Relaxed structures: Cmc21 Cs2S3(110) on Fd-3m Si(111)

1 cell of Cs2S3(110) on 4 of Si(111), with [1-10] along [1-21]; the film is strained by −0.5% and −3.8% in the plane and +1.5% along its normal. The learned potential PET-MAD placed the film on the substrate, for up to three pairs of terminations. DFT then relaxed up to 6 Å on each side of the interface, with the rest of the substrate held and the rest of the film rigid, and the same atoms of each slab alone.

The interface (12 Cs, 4 H, 18 S and 64 Si atoms), relaxed in r2SCAN+rVV10:
98
Lattice="0 6.6516 0 -7.6806 0 0 0 0 57.6" pbc="T T F"
H -7.669 0.006 6.594
H -3.829 0.006 6.594
H -5.749 3.332 6.594
H -1.909 3.332 6.594
Si -7.672 0.004 8.088
Si -3.832 0.004 8.088
Si -5.752 3.33 8.088
Si -1.912 3.33 8.088
Si -5.753 1.111 8.844
Si -1.913 1.111 8.844
Si -7.673 4.437 8.844
Si -3.833 4.437 8.844
Si -5.751 1.112 11.193
Si -1.911 1.112 11.193
Si -7.671 4.438 11.193
Si -3.831 4.438 11.193
Si -7.671 2.22 11.972
Si -3.831 2.22 11.972
Si -5.751 5.546 11.972
Si -1.911 5.546 11.972
Si -3.84 2.217 14.319
Si 0 2.217 14.319
Si -5.76 5.543 14.319
Si -1.92 5.543 14.319
Si -3.84 0 15.103
Si 0 0 15.103
Si -5.76 3.326 15.103
Si -1.92 3.326 15.103
Si -3.84 0 17.455
Si 0 0 17.455
Si -5.76 3.326 17.455
Si -1.92 3.326 17.455
Si -5.76 1.109 18.239
Si -1.92 1.109 18.239
Si -3.84 4.434 18.239
Si 0 4.434 18.239
Si -5.76 1.109 20.59
Si -1.92 1.109 20.59
Si -3.84 4.434 20.59
Si 0 4.434 20.59
Si -3.84 2.217 21.374
Si 0 2.217 21.374
Si -5.76 5.543 21.374
Si -1.92 5.543 21.374
Si -3.84 2.217 23.726
Si 0 2.217 23.726
Si -5.76 5.543 23.726
Si -1.92 5.543 23.726
Si -3.84 0 24.51
Si 0 0 24.51
Si -5.76 3.326 24.51
Si -1.92 3.326 24.51
Si -3.887 0.011 26.828
Si -1.883 3.34 26.846
Si -0.087 0.001 26.936
Si -5.732 3.32 26.868
Si -5.805 1.076 27.628
Si -3.796 4.461 27.597
Si -7.64 4.414 27.698
Si -2.075 1.183 27.756
Si -3.297 1.925 29.878
Si -3.459 4.305 29.919
Si -5.468 0.933 29.954
Si -7.497 4.185 30.046
Si -1.361 0.81 30.412
Si -5.501 5.289 30.658
Si -7.225 2.076 31.091
Si -1.634 5.271 31.084
S -5.104 4.946 32.815
Cs -3.915 1.511 33.233
S -6.39 5.969 34.22
Cs -2.014 4.664 34.71
S -1.322 1.306 35.388
S -5.153 6.237 35.853
Cs -6.093 2.949 36.097
S -2.526 2.032 36.924
S -1.372 3.436 37.963
Cs -0.138 0.067 38.304
Cs -3.968 5.506 39.162
S -5.196 2.167 39.472
S -6.357 3.5 40.586
Cs -2.193 2.514 41.252
S -1.321 5.799 41.619
S -5.205 4.086 42.216
Cs -6.041 0.74 42.573
S -2.508 6.422 43.215
S -1.384 1.1 44.352
Cs -0.138 4.444 44.678
Cs -3.968 3.231 45.537
S -5.196 6.544 45.847
S -6.375 1.235 46.936
Cs -2.184 0.353 47.689
S -1.248 3.67 47.904
S -5.239 1.88 48.563
Cs -5.896 5.205 49.024
S -2.419 4.198 49.544
S -1.293 5.36 50.836
Cs -0.287 2.047 50.903

The strained slab of Cmc21 Cs2S3(110) alone (12 Cs and 18 S atoms), relaxed in r2SCAN+rVV10:
30
Lattice="0 6.6516 0 -7.6806 0 0 0 0 32" pbc="T T F"
Cs -4.232 1.2 7.063
S -5.28 4.534 7.096
S -6.395 5.721 8.384
Cs -2.185 4.694 8.873
S -1.493 1.357 9.343
S -5.207 6.232 10.02
Cs -6.151 2.908 10.236
S -2.655 2.019 10.947
S -1.488 3.373 12.03
Cs -0.259 0.041 12.388
Cs -4.089 5.48 13.246
S -5.317 2.141 13.556
S -6.478 3.474 14.67
Cs -2.314 2.489 15.336
S -1.442 5.773 15.703
S -5.326 4.06 16.3
Cs -6.162 0.714 16.657
S -2.629 6.396 17.299
S -1.505 1.074 18.436
Cs -0.259 4.419 18.762
Cs -4.089 3.206 19.621
S -5.317 6.519 19.931
S -6.496 1.209 21.02
Cs -2.305 0.327 21.773
S -1.369 3.644 21.988
S -5.36 1.854 22.648
Cs -6.017 5.179 23.108
S -2.54 4.172 23.628
S -1.414 5.334 24.921
Cs -0.408 2.021 24.987
